Relaxed surfaces of SnPb3Te4 (R-3m)

Miller indices refer to the conventional cell with roughly a = 4.6 Å, c = 44.8 Å. A slab's termination, or an adsorbate's site, needn't be the most stable one. Unless it was free, the lattice is the bulk crystal's, which may come from another functional.

A (01-18) slab (12 Pb, 4 Sn and 16 Te atoms), relaxed in r2SCAN+rVV10:
32
Lattice="4.5634 0 0 0 18.2579 0 0 0 24.197" pbc="T T F"
Te 0 4.589 7.198
Te 0 13.628 7.237
Te 0 18.242 7.187
Te 0 9.193 7.312
Pb 2.282 2.293 7.427
Pb 2.282 6.888 7.459
Sn 2.282 11.429 7.49
Pb 2.282 15.951 7.452
Pb 0 0.004 10.273
Pb 0 4.612 10.277
Sn 0 9.125 10.281
Pb 0 13.664 10.313
Te 2.282 11.352 10.448
Te 2.282 2.304 10.475
Te 2.282 6.913 10.5
Te 2.282 15.963 10.498
Te 0 0.022 13.699
Te 0 4.633 13.749
Te 0 9.072 13.697
Te 0 13.681 13.722
Pb 2.282 2.322 13.884
Sn 2.282 6.86 13.916
Pb 2.282 11.373 13.92
Pb 2.282 15.982 13.924
Pb 0 0.034 16.745
Sn 0 4.556 16.707
Pb 0 9.097 16.738
Pb 0 13.692 16.77
Te 2.282 6.792 16.885
Te 2.282 2.358 16.96
Te 2.282 11.396 16.999
Te 2.282 16.002 17.01

A (0 1 -1 11) slab (24 Pb, 8 Sn and 32 Te atoms), relaxed in r2SCAN+rVV10:
64
Lattice="9.1268 0 0 2.2817 20.791 0 0 0 25.7559" pbc="T T F"
Sn 9.132 0.227 7.504
Te 2.24 2.113 7.545
Te 6.884 2.104 7.543
Pb 9.118 4.264 8.056
Pb 4.57 4.511 8.129
Te 2.295 6.73 8.201
Te 6.832 6.738 8.213
Pb 4.557 8.918 8.776
Pb 9.123 8.986 8.788
Te 2.278 11.304 8.982
Te 6.85 11.311 8.98
Pb 9.184 13.434 9.518
Pb 4.485 13.473 9.522
Te 2.283 15.804 9.786
Te 6.842 15.781 9.797
Sn 4.643 17.839 10.176
Sn 9.008 17.879 10.182
Te 6.843 20.139 10.388
Te 2.281 20.205 10.376
Pb 2.318 1.599 10.575
Pb 6.794 1.583 10.567
Te 4.565 3.948 11.096
Te 9.125 3.922 11.099
Pb 2.247 6.166 11.234
Pb 6.874 6.18 11.269
Te 4.561 8.479 11.783
Te 9.129 8.49 11.776
Pb 6.825 10.694 12.016
Pb 2.297 10.703 12.191
Te 4.572 13.062 12.593
Te 9.119 13.056 12.596
Sn 2.271 15.298 12.833
Sn 6.855 15.267 12.923
Te 4.555 17.502 13.163
Te 9.134 17.508 13.16
Pb 6.83 19.861 13.565
Pb 2.301 19.871 13.74
Te 2.285 1.295 13.973
Te 6.843 1.283 13.98
Pb 4.598 3.607 14.522
Pb 9.098 3.593 14.487
Te 2.28 5.825 14.66
Te 6.847 5.852 14.657
Pb 4.527 8.174 15.181
Pb 9.177 8.19 15.189
Te 2.284 10.426 15.368
Te 6.845 10.359 15.38
Sn 4.484 12.725 15.58
Sn 9.246 12.685 15.574
Te 2.285 14.783 15.959
Te 6.844 14.76 15.97
Pb 4.642 17.091 16.234
Pb 9.069 17.13 16.238
Te 2.277 19.253 16.776
Te 6.849 19.26 16.774
Pb 6.849 0.788 16.968
Pb 2.288 0.856 16.98
Te 9.14 3.035 17.543
Te 4.55 3.044 17.555
Pb 2.275 5.262 17.627
Pb 6.853 5.509 17.7
Te 4.605 7.66 18.211
Te 9.088 7.67 18.213
Sn 6.84 9.546 18.252

A (01-15) slab (18 Pb, 6 Sn and 24 Te atoms), relaxed in r2SCAN+rVV10:
48
Lattice="9.1268 0 0 2.2817 16.2994 0 0 0 25.2648" pbc="T T F"
Sn 2.259 16.066 7.545
Te 4.545 14.233 7.707
Te 9.161 14.197 7.713
Pb 6.792 11.806 8.325
Pb 2.307 12.059 8.278
Te 9.121 9.613 8.524
Te 4.568 9.604 8.568
Pb 2.276 7.442 9.186
Pb 6.826 7.501 9.184
Te 4.562 5.142 9.462
Te 9.132 5.131 9.467
Pb 2.298 3.011 10.014
Pb 6.822 3.023 10.008
Te 4.571 0.637 10.344
Te 9.125 0.619 10.384
Sn 4.648 14.841 10.614
Sn 9.048 14.814 10.637
Te 6.845 12.583 11.237
Te 2.286 12.598 11.272
Pb 9.17 10.414 11.533
Pb 4.53 10.403 11.738
Te 2.277 8.044 12.204
Te 6.852 8.042 12.214
Pb 4.563 5.754 12.632
Pb 9.127 5.754 12.632
Te 2.275 3.467 13.051
Te 6.85 3.464 13.061
Pb 4.597 1.106 13.526
Pb 9.084 1.094 13.732
Te 4.563 15.225 14.028
Te 9.123 15.21 13.993
Sn 2.36 12.994 14.627
Sn 6.76 12.967 14.651
Te 4.556 10.871 14.921
Te 9.129 10.89 14.881
Pb 2.305 8.485 15.257
Pb 6.829 8.498 15.251
Te 4.564 6.366 15.803
Te 9.122 6.378 15.798
Pb 2.301 4.008 16.08
Pb 6.851 4.066 16.079
Te 4.558 1.904 16.696
Te 9.132 1.895 16.741
Pb 4.616 16.001 16.939
Pb 9.102 15.748 16.987
Te 2.248 13.611 17.551
Te 6.863 13.575 17.557
Sn 9.15 11.742 17.72

A (12-38) slab (24 Pb, 8 Sn and 32 Te atoms), relaxed in r2SCAN+rVV10:
64
Lattice="12.0736 0 0 3.4496 15.4322 0 0 0 24.5644" pbc="T T F"
Te 3.485 4.645 7.207
Te 10.387 8.557 7.213
Te 8.649 0.73 7.282
Te 5.209 12.463 7.288
Pb 6.007 2.639 7.506
Pb 12.903 6.522 7.474
Pb 7.742 10.444 7.504
Sn 14.62 14.258 7.555
Te 4.358 0.365 8.638
Te 11.232 4.258 8.587
Te 6.062 8.161 8.576
Pb 1.891 2.487 8.706
Pb 8.771 6.386 8.692
Pb 3.589 10.264 8.723
Te 12.982 12.085 8.673
Sn 10.511 14.116 8.74
Pb 4.268 5.725 9.95
Pb 9.446 1.846 10.004
Pb 11.135 9.609 9.966
Sn 5.979 13.415 9.955
Te 6.91 3.854 10.135
Te 13.793 7.733 10.108
Te 3.451 15.365 10.133
Te 8.596 11.619 10.166
Pb 5.163 1.487 11.446
Pb 12.063 5.374 11.411
Pb 6.862 9.267 11.405
Sn 13.8 13.109 11.429
Te 2.592 3.46 11.512
Te 9.473 7.332 11.508
Te 4.296 11.245 11.515
Te 11.207 14.968 11.501
Te 6.915 14.608 13.05
Te 10.362 3.088 13.056
Te 5.17 6.96 13.053
Pb 2.598 8.933 13.118
Te 12.077 10.884 13.063
Sn 9.485 12.743 13.135
Pb 0.9 1.153 13.159
Pb 7.772 5.046 13.153
Te 12.925 6.566 14.429
Te 7.76 10.487 14.432
Te 14.689 14.233 14.399
Te 6.042 2.687 14.456
Pb 8.7 0.811 14.598
Pb 3.494 4.695 14.615
Pb 10.389 8.574 14.561
Sn 5.232 12.438 14.61
Pb 4.172 0.156 15.842
Sn 12.774 11.736 15.825
Pb 11.064 4.034 15.872
Pb 5.871 7.933 15.859
Te 3.403 10.055 15.927
Te 10.302 13.768 15.891
Te 1.7 2.259 15.988
Te 8.604 6.162 15.977
Sn 8.665 11.594 17.009
Pb 6.932 3.898 17.09
Pb 1.754 7.781 17.058
Pb 3.469 15.408 17.061
Te 11.186 9.69 17.283
Te 6.002 13.389 17.276
Te 9.448 1.863 17.351
Te 4.277 5.775 17.358
